Relaxed surfaces of YHf4N4 (I4/m)

Miller indices refer to the conventional cell with roughly a = 7.2 Å, c = 4.6 Å. A slab's termination, or an adsorbate's site, needn't be the most stable one. Unless it was free, the lattice is the bulk crystal's, which may come from another functional.

A (001) slab (20 Hf, 20 N and 5 Y atoms), relaxed in r2SCAN:
45
Lattice="7.3474 0 0 0 7.3474 0 0 0 24.2959" pbc="T T F"
Y 0 0 7.572
N 5.034 0.764 7.582
N 0.764 2.313 7.582
N 6.583 5.034 7.582
N 2.313 6.583 7.582
Hf 2.868 1.346 7.76
Hf 6.001 2.868 7.76
Hf 1.346 4.479 7.76
Hf 4.479 6.001 7.76
Hf 5.079 0.79 9.895
N 2.927 1.387 9.907
Hf 0.79 2.269 9.895
N 5.96 2.927 9.907
Y 3.674 3.674 9.945
N 1.387 4.421 9.907
Hf 6.558 5.079 9.895
N 4.421 5.96 9.907
Hf 2.269 6.558 9.895
Y 0 0 12.148
N 5.057 0.767 12.148
Hf 2.86 1.348 12.148
N 0.767 2.29 12.148
Hf 5.999 2.86 12.148
Hf 1.348 4.488 12.148
N 6.581 5.057 12.148
Hf 4.488 5.999 12.148
N 2.29 6.581 12.148
Hf 5.079 0.79 14.401
N 2.927 1.387 14.389
Hf 0.79 2.269 14.401
N 5.96 2.927 14.389
Y 3.674 3.674 14.351
N 1.387 4.421 14.389
Hf 6.558 5.079 14.401
N 4.421 5.96 14.389
Hf 2.269 6.558 14.401
Hf 2.868 1.346 16.536
Hf 6.001 2.868 16.536
Hf 1.346 4.479 16.536
Hf 4.479 6.001 16.536
Y 0 0 16.724
N 5.034 0.764 16.714
N 0.764 2.313 16.714
N 6.583 5.034 16.714
N 2.313 6.583 16.714

A (001) slab with Hf4N2Y beyond the crystal's formula (40 Hf, 38 N and 10 Y atoms), relaxed in r2SCAN:
88
Lattice="7.3474 0 0 0 14.6949 0 0 0 24.2959" pbc="T T F"
Y 7.324 0.029 7.485
N 5.058 0.775 7.535
N 0.762 2.32 7.59
N 6.571 5.031 7.594
N 2.307 6.567 7.586
Y 7.336 7.342 7.57
N 5.023 8.101 7.579
N 0.739 9.648 7.571
N 6.549 12.381 7.578
Hf 1.313 11.727 7.718
Hf 4.509 13.329 7.736
Hf 2.928 1.503 7.759
Hf 6.001 2.878 7.773
Hf 1.346 4.486 7.777
Hf 4.476 5.99 7.763
Hf 2.874 8.67 7.758
Hf 5.964 10.194 7.764
Hf 5.071 0.788 9.873
N 2.92 1.401 9.925
Hf 0.806 2.254 9.884
N 5.975 2.922 9.928
N 1.382 4.424 9.931
Hf 6.557 5.072 9.901
N 4.42 5.952 9.916
Hf 2.27 6.554 9.897
Hf 5.07 8.127 9.894
N 2.921 8.731 9.908
Hf 0.785 9.626 9.883
N 5.953 10.27 9.91
Y 3.655 11.037 9.9
N 1.368 11.774 9.897
Hf 6.553 12.442 9.869
N 4.45 13.302 9.904
Hf 2.286 13.888 9.879
Y 3.679 3.67 9.961
Y 0 0 12.148
N 6.589 5.056 12.15
Y 0 7.347 12.148
N 5.059 8.12 12.144
Hf 2.859 8.697 12.141
N 0.759 9.639 12.146
Hf 5.993 10.223 12.138
Hf 1.354 11.834 12.13
N 6.587 12.404 12.139
Hf 4.477 13.342 12.129
N 2.29 13.94 12.139
N 5.058 0.754 12.157
Hf 2.87 1.353 12.167
N 0.761 2.291 12.156
Hf 5.993 2.861 12.166
Hf 1.355 4.472 12.158
Hf 4.489 5.998 12.155
N 2.288 6.575 12.152
Y 3.668 11.025 14.335
Hf 5.062 0.807 14.417
N 2.897 1.393 14.392
Hf 0.795 2.253 14.427
N 5.98 2.921 14.399
Y 3.692 3.658 14.396
N 1.394 4.425 14.386
Hf 6.562 5.069 14.413
N 4.427 5.964 14.388
Hf 2.278 6.568 14.402
Hf 5.077 8.141 14.399
N 2.927 8.742 14.38
Hf 0.79 9.623 14.395
N 5.965 10.271 14.365
N 1.373 11.773 14.368
Hf 6.542 12.441 14.412
N 4.427 13.294 14.371
Hf 2.277 13.907 14.423
Hf 1.383 4.501 16.532
Hf 4.473 6.025 16.538
Hf 2.871 8.705 16.532
Hf 6.002 10.209 16.519
Hf 1.346 11.817 16.523
Hf 4.419 13.192 16.537
Hf 2.839 1.366 16.56
Hf 6.035 2.968 16.578
N 0.798 2.314 16.718
N 6.608 5.047 16.725
N 2.325 6.594 16.717
Y 0.011 7.353 16.726
N 5.04 8.127 16.71
N 0.777 9.664 16.702
N 6.586 12.375 16.706
N 2.289 13.92 16.761
Y 0.024 14.666 16.811

A (001) slab with Hf4Y beyond the crystal's formula (40 Hf, 36 N and 10 Y atoms), relaxed in r2SCAN:
86
Lattice="7.3474 0 0 0 14.6949 0 0 0 24.2959" pbc="T T F"
Y 0 0 7.404
N 0.753 2.339 7.572
N 6.59 5.057 7.577
N 2.318 6.586 7.587
Y 0 7.347 7.564
N 5.03 8.108 7.587
N 0.757 9.638 7.577
N 6.594 12.356 7.572
Hf 2.884 1.483 7.747
Hf 6.017 2.987 7.727
Hf 1.33 11.708 7.727
Hf 4.464 13.212 7.747
Hf 1.367 4.498 7.777
Hf 4.466 6.011 7.762
Hf 2.882 8.683 7.762
Hf 5.98 10.197 7.777
Hf 5.049 0.794 9.835
Hf 2.298 13.9 9.835
N 2.881 1.407 9.925
Hf 0.8 2.249 9.858
N 5.984 2.916 9.918
Y 3.692 3.656 9.911
N 1.388 4.425 9.93
Hf 6.557 5.071 9.889
N 4.426 5.963 9.918
Hf 2.276 6.555 9.897
Hf 5.072 8.14 9.897
N 2.922 8.732 9.918
Hf 0.79 9.624 9.889
N 5.96 10.27 9.93
Y 3.656 11.039 9.911
N 1.364 11.779 9.918
Hf 6.548 12.446 9.858
N 4.466 13.288 9.925
Y 0 0 12.148
N 5.064 0.753 12.148
Hf 2.872 1.349 12.148
N 0.747 2.283 12.148
Hf 5.985 2.863 12.148
Hf 1.351 4.456 12.148
N 6.592 5.056 12.148
Hf 4.487 5.993 12.148
N 2.291 6.576 12.148
Y 0 7.347 12.148
N 5.056 8.119 12.148
Hf 2.861 8.702 12.148
N 0.756 9.639 12.148
Hf 5.996 10.239 12.148
Hf 1.363 11.832 12.148
N 6.6 12.412 12.148
Hf 4.476 13.346 12.148
N 2.284 13.942 12.148
N 2.881 1.407 14.371
Hf 0.8 2.249 14.438
N 5.984 2.916 14.378
Y 3.692 3.656 14.384
N 1.388 4.425 14.366
Hf 6.557 5.071 14.407
N 4.426 5.963 14.378
Hf 2.276 6.555 14.399
Hf 5.072 8.14 14.399
N 2.922 8.732 14.378
Hf 0.79 9.624 14.407
N 5.96 10.27 14.366
Y 3.656 11.039 14.384
N 1.364 11.779 14.378
Hf 6.548 12.446 14.438
N 4.466 13.288 14.371
Hf 5.049 0.794 14.461
Hf 2.298 13.9 14.461
Hf 2.884 1.483 16.549
Hf 1.367 4.498 16.519
Hf 4.466 6.011 16.534
Hf 2.882 8.683 16.534
Hf 5.98 10.197 16.519
Hf 4.464 13.212 16.549
Hf 6.017 2.987 16.569
Hf 1.33 11.708 16.569
N 0.753 2.339 16.724
N 6.59 5.057 16.719
N 2.318 6.586 16.709
Y 0 7.347 16.731
N 5.03 8.108 16.709
N 0.757 9.638 16.719
N 6.594 12.356 16.724
Y 0 0 16.891
